Relaxed surfaces of SnSrF6 (R-3)

Miller indices refer to the conventional cell with roughly a = 7.2 Å, c = 6.9 Å. A slab's termination, or an adsorbate's site, needn't be the most stable one. Unless it was free, the lattice is the bulk crystal's, which may come from another functional.

A (11-20) slab (18 F, 3 Sn and 3 Sr atoms), relaxed in r2SCAN+rVV10 with the first 8 atoms held:
24
Lattice="4.7942 0 0 -1.2124 6.2199 0 0 0 25.5699" pbc="T T F"
F 0.383 3.991 11.298
F 2.626 2.559 11.679
F 0.064 1.274 12.404
Sr 2.397 0 12.785
Sn -0.606 3.11 12.785
F 3.518 4.946 13.166
F 0.956 3.661 13.891
F 3.198 2.229 14.272
F 1.12 1.111 7.879
F 2.272 5.394 8.02
F -0.241 4.438 8.77
Sn -1.116 6.192 9.114
Sr 1.807 3.126 9.351
F 3.975 1.718 9.463
F 1.51 0.525 10.39
F 2.681 5.299 10.604
F 0.901 0.921 14.966
F 2.072 5.695 15.18
F -0.393 4.502 16.107
Sr 1.774 3.094 16.219
Sn 4.698 0.028 16.456
F 3.823 1.782 16.8
F 1.31 0.826 17.55
F 2.462 5.109 17.69

A (14-50) slab (48 F, 8 Sn and 8 Sr atoms), relaxed in r2SCAN+rVV10 with the first 32 atoms held:
64
Lattice="7.1775 0 0 2.3925 10.992 0 0 0 27.7148" pbc="T T F"
F 1.257 3.237 11.726
F 5.921 10.961 11.688
F 6.042 6.153 11.78
Sr 3.589 9.422 11.818
Sn 7.177 9.422 11.818
F 5.921 1.698 11.855
F 3.528 4.614 11.909
F 8.434 7.882 11.947
F 3.528 7.035 13.048
F 3.649 2.228 13.14
F 8.434 10.303 13.086
Sr 1.196 5.496 13.177
Sn 4.785 5.496 13.177
F 5.921 8.764 13.215
F 1.136 0.688 13.269
F 6.042 3.957 13.307
F 1.136 3.109 14.408
F 6.042 6.378 14.446
Sn 2.392 1.57 14.537
Sr 5.981 1.57 14.537
F 3.649 9.294 14.5
F 3.528 4.839 14.575
F 8.313 7.755 14.629
F 3.649 0.031 14.667
F 3.649 2.452 15.806
F 8.313 10.176 15.768
F 1.136 0.913 15.935
F 1.257 5.368 15.859
Sn 2.392 8.637 15.897
Sr 5.981 8.637 15.897
F 5.921 3.829 15.989
F 3.649 7.097 16.027
F 3.849 6.739 7.839
F 8.202 5.353 7.996
F 8.285 7.691 8.969
Sn 2.417 6.218 9.088
F 1.448 2.728 9.178
F 5.736 1.668 9.28
F 3.609 4.63 9.303
Sr 6.106 6.301 9.326
F 6.14 3.977 10.271
F 3.61 7.235 10.344
Sn 7.197 2.286 10.445
F 5.922 8.579 10.518
F 8.472 10.054 10.508
F 1.125 0.646 10.628
Sr 3.607 2.459 10.609
F 1.266 5.626 10.606
F 5.911 1.44 17.108
Sr 3.57 4.607 17.106
F 6.052 6.421 17.087
F 8.275 8.004 17.206
F 3.647 9.479 17.197
Sn 7.158 4.78 17.269
F 1.037 3.089 17.444
F 5.96 10.823 17.371
Sr 1.071 0.766 18.389
F 3.569 2.437 18.412
F 1.441 5.398 18.435
F 5.729 4.338 18.537
Sn 4.761 0.848 18.627
F 8.463 10.367 18.746
F 6.153 1.714 19.719
F 3.329 0.328 19.876

A (10-11) slab (36 F, 6 Sn and 6 Sr atoms), relaxed in r2SCAN+rVV10:
48
Lattice="6.3369 0 0 0 7.1959 0 0 0 29.517" pbc="T T F"
Sr 2.78 0.188 8.388
F 2.218 2.52 8.435
F 5.073 6.288 8.489
F 1.859 5.197 8.837
F 4.73 1.497 9.122
F 0.985 0.444 9.854
F 4.137 4.101 9.986
Sn 2.225 3.673 10.074
Sn 5.426 0.014 10.211
F 0.373 3.245 10.453
F 3.519 6.843 10.627
F 2.87 2.136 11.17
F 6.159 5.725 11.232
F 2.357 4.76 11.73
F 5.702 1.098 11.821
Sr 4.957 3.603 12.35
Sr 1.785 0.02 12.584
F 4.303 6.076 13.145
F 1.124 2.497 13.152
F 3.824 1.456 13.633
F 0.635 5.103 13.668
F 3.233 3.989 14.446
F 0.102 0.401 14.495
Sn 1.313 3.61 14.756
Sn 4.524 7.184 14.761
F 5.734 3.197 15.022
F 2.604 6.805 15.071
F 5.202 5.691 15.849
F 2.013 2.142 15.884
F 4.712 1.101 16.365
F 1.533 4.718 16.372
Sr 4.052 3.578 16.933
Sr 0.88 7.191 17.167
F 0.134 2.5 17.696
F 3.48 6.034 17.787
F 2.967 1.462 18.347
F 6.014 5.069 18.285
F 2.317 3.951 18.89
F 5.463 0.353 19.064
Sn 0.41 3.584 19.306
Sn 3.612 7.121 19.443
F 1.7 6.693 19.531
F 4.852 3.154 19.663
F 1.107 2.101 20.395
F 3.977 5.597 20.68
F 0.764 4.506 21.028
F 3.619 1.078 21.082
Sr 3.057 3.41 21.129

A (11-20) slab (30 F, 5 Sn and 5 Sr atoms), relaxed in r2SCAN+rVV10 with the first 14 atoms held:
40
Lattice="4.7942 0 0 -1.2124 6.2199 0 0 0 32.7658" pbc="T T F"
F 3.518 4.946 13.166
F 0.956 3.661 13.891
F 3.198 2.229 14.272
F 0.99 0.881 14.896
F 2.02 5.669 15.277
F -0.543 4.384 16.001
Sn 0 0 16.383
Sr 1.791 3.11 16.383
F 4.124 1.836 16.764
F 1.562 0.551 17.488
F 2.592 5.339 17.87
F 0.383 3.991 18.494
F 2.626 2.559 18.875
F 0.064 1.274 19.599
F 1.117 1.108 7.901
F 2.268 5.378 8.035
F -0.244 4.441 8.813
Sn -1.13 6.193 9.127
Sr 1.799 3.121 9.397
F 3.952 1.712 9.468
F 1.485 0.538 10.415
F 2.66 5.315 10.623
F 0.382 3.96 11.34
F 2.644 2.575 11.72
F 0.047 1.304 12.439
Sr 2.408 0.009 12.755
Sn -0.608 3.121 12.829
Sn 4.189 3.099 19.937
Sr 1.173 6.211 20.011
F 3.535 4.916 20.326
F 0.938 3.645 21.046
F 3.2 2.26 21.426
F 0.921 0.905 22.143
F 2.096 5.681 22.351
F -0.37 4.508 23.298
Sr 1.783 3.099 23.369
Sn 4.711 0.027 23.639
F 3.826 1.779 23.953
F 1.314 0.842 24.731
F 2.465 5.112 24.865
